Relaxed structures: YNi2Zn

The amount of Pd in YNi2Zn was varied, by putting it in place of one Ni atom (11-fold site) in cells of 32, 16 and 8 atoms. In each cell the atoms and the lattice relaxed.

YNi2Zn (Pmma), relaxed in HSE06:
{"group": "Pmma", "cell": {"a": 4.968, "b": 3.97, "c": 6.562}, "sites": [["Ni", "2b", 0, 0.5, 0], ["Ni", "2e", 0.25, 0, 0.1257], ["Y", "2e", 0.25, 0, 0.717], ["Zn", "2f", 0.25, 0.5, 0.3408]]}

Pd substituting for Ni (11-fold site) in YNi2Zn (Pmma), 6.25% Pd, relaxed in r2SCAN:
{"group": "Fmm2", "cell": {"a": 9.879, "b": 15.814, "c": 13.196}, "sites": [["Ni", "4a", 0, 0, 0.4297], ["Ni", "8b", 0.25, 0.25, 0.3167], ["Ni", "8c", 0, 0.2487, 0.4322], ["Ni", "8d", 0.249, 0, 0.3171], ["Ni", "16e", 0.1249, 0.1249, 0.3743], ["Ni", "16e", 0.1266, 0.128, 0.8738], ["Pd", "4a", 0, 0, 0.9405], ["Y", "4a", 0, 0, 0.2254], ["Y", "4a", 0, 0, 0.7274], ["Y", "8b", 0.25, 0.25, 0.0222], ["Y", "8c", 0, 0.2483, 0.7278], ["Y", "8d", 0.2433, 0, 0.5239], ["Zn", "8c", 0, 0.1248, 0.5424], ["Zn", "8c", 0, 0.1313, 0.047], ["Zn", "16e", 0.2488, 0.125, 0.2065]]}

Pd substituting for Ni (11-fold site) in YNi2Zn (Pmma), 6.25% Pd, relaxed in PBEsol:
{"group": "Fmm2", "cell": {"a": 9.803, "b": 15.733, "c": 13.065}, "sites": [["Ni", "4a", 0, 0, 0.4301], ["Ni", "8b", 0.25, 0.25, 0.3164], ["Ni", "8c", 0, 0.2488, 0.4325], ["Ni", "8d", 0.2494, 0, 0.317], ["Ni", "16e", 0.1249, 0.1249, 0.3743], ["Ni", "16e", 0.1266, 0.1278, 0.8738], ["Pd", "4a", 0, 0, 0.9404], ["Y", "4a", 0, 0, 0.2252], ["Y", "4a", 0, 0, 0.7269], ["Y", "8b", 0.25, 0.25, 0.0223], ["Y", "8c", 0, 0.2481, 0.7277], ["Y", "8d", 0.2434, 0, 0.5242], ["Zn", "8c", 0, 0.1248, 0.5445], ["Zn", "8c", 0, 0.1311, 0.0492], ["Zn", "16e", 0.2487, 0.125, 0.2044]]}

Pd substituting for Ni (11-fold site) in YNi2Zn (Pmma), 6.25% Pd, relaxed in HSE06:
{"group": "Fmm2", "cell": {"a": 9.985, "b": 15.952, "c": 13.171}, "sites": [["Ni", "4a", 0, 0, 0.4359], ["Ni", "8b", 0.25, 0.25, 0.3115], ["Ni", "8c", 0, 0.2485, 0.4375], ["Ni", "8d", 0.2494, 0, 0.8121], ["Ni", "16e", 0.1249, 0.1248, 0.3741], ["Ni", "16e", 0.1264, 0.128, 0.8738], ["Pd", "4a", 0, 0, 0.9444], ["Y", "4a", 0, 0, 0.2325], ["Y", "4a", 0, 0, 0.7321], ["Y", "8b", 0.25, 0.25, 0.0157], ["Y", "8c", 0, 0.2485, 0.7341], ["Y", "8d", 0.2427, 0, 0.5178], ["Zn", "8c", 0, 0.125, 0.5443], ["Zn", "8c", 0, 0.1314, 0.0488], ["Zn", "16e", 0.2491, 0.1249, 0.2049]]}

Pd substituting for Ni (11-fold site) in YNi2Zn (Pmma), 12.5% Pd, relaxed in r2SCAN:
16
Lattice="-4.9617 3.99 0 4.9617 3.99 0 0 -3.99 -6.5858" pbc="T T T"
Ni -2.496 -1.949 -6.562
Ni 0.015 -1.949 -6.562
Ni -2.496 1.949 -6.562
Ni 0.015 1.949 -6.562
Ni -3.722 0 -5.804
Ni 1.241 0 -5.804
Y -1.24 3.99 -4.659
Y -1.24 0 -4.613
Zn -3.721 1.995 -4.362
Zn 1.24 1.995 -4.362
Zn 3.721 1.906 -2.255
Zn -1.24 2.084 -2.255
Y 1.299 0 -1.953
Y 1.182 3.99 -1.953
Pd 3.721 3.99 -0.866
Ni -1.24 3.99 -0.725

Pd substituting for Ni (11-fold site) in YNi2Zn (Pmma), 12.5% Pd, relaxed in PBEsol:
16
Lattice="-4.9229 3.9666 0 4.9229 3.9666 0 0 -3.9666 -6.524" pbc="T T T"
Ni -2.476 -1.939 -6.5
Ni 0.014 -1.939 -6.5
Ni -2.476 1.939 -6.5
Ni 0.014 1.939 -6.5
Ni -3.697 0 -5.751
Ni 1.236 0 -5.751
Y -1.231 0 -4.567
Y -1.231 3.967 -4.609
Zn -3.692 1.983 -4.295
Zn 1.231 1.983 -4.295
Zn 3.692 1.9 -2.26
Zn -1.231 2.067 -2.26
Y 1.288 0 -1.94
Y 1.173 3.967 -1.94
Pd 3.692 3.967 -0.851
Ni -1.231 3.967 -0.722

Pd substituting for Ni (11-fold site) in YNi2Zn (Pmma), 12.5% Pd, relaxed in HSE06:
16
Lattice="-5.0156 4.0211 0 5.0156 4.0211 0 0 -4.0211 -6.5794" pbc="T T T"
Ni -2.52 -1.964 -6.554
Ni 0.013 -1.964 -6.554
Ni -2.52 1.964 -6.554
Ni 0.013 1.964 -6.554
Ni -3.774 0 -5.738
Ni 1.266 0 -5.738
Y -1.254 0 -4.698
Y -1.254 4.021 -4.719
Zn -3.762 2.011 -4.337
Zn 1.254 2.011 -4.337
Zn 3.762 1.924 -2.28
Zn -1.254 2.097 -2.28
Y 1.318 0 -1.869
Y 1.19 4.021 -1.869
Pd 3.762 4.021 -0.914
Ni -1.254 4.021 -0.801

Pd substituting for Ni (11-fold site) in YNi2Zn (Pmma), 25% Pd, relaxed in r2SCAN:
8
Lattice="0 -4.0303 0 -5.0065 0 0 0 0 -6.6234" pbc="T T T"
Ni -4.971 -2.015 -6.566
Ni -2.539 -2.015 -6.566
Ni -3.755 0 -5.819
Y -1.252 0 -4.659
Zn -3.755 -2.015 -4.377
Zn -1.252 -2.015 -2.322
Y -3.755 0 -1.978
Pd -1.252 0 -0.831

Pd substituting for Ni (11-fold site) in YNi2Zn (Pmma), 25% Pd, relaxed in PBEsol:
8
Lattice="0 -4.0084 0 -4.965 0 0 0 0 -6.5594" pbc="T T T"
Ni -4.932 -2.004 -6.503
Ni -2.515 -2.004 -6.503
Ni -3.724 0 -5.766
Y -1.241 0 -4.607
Zn -3.724 -2.004 -4.311
Zn -1.241 -2.004 -2.322
Y -3.724 0 -1.966
Pd -1.241 0 -0.819

Pd substituting for Ni (11-fold site) in YNi2Zn (Pmma), 25% Pd, relaxed in HSE06:
8
Lattice="0 -4.0664 0 -5.0582 0 0 0 0 -6.6153" pbc="T T T"
Ni -5.029 -2.033 -6.557
Ni -2.558 -2.033 -6.557
Ni -3.794 0 -5.762
Y -1.265 0 -4.722
Zn -3.794 -2.033 -4.362
Zn -1.265 -2.033 -2.34
Y -3.794 0 -1.896
Pd -1.265 0 -0.881
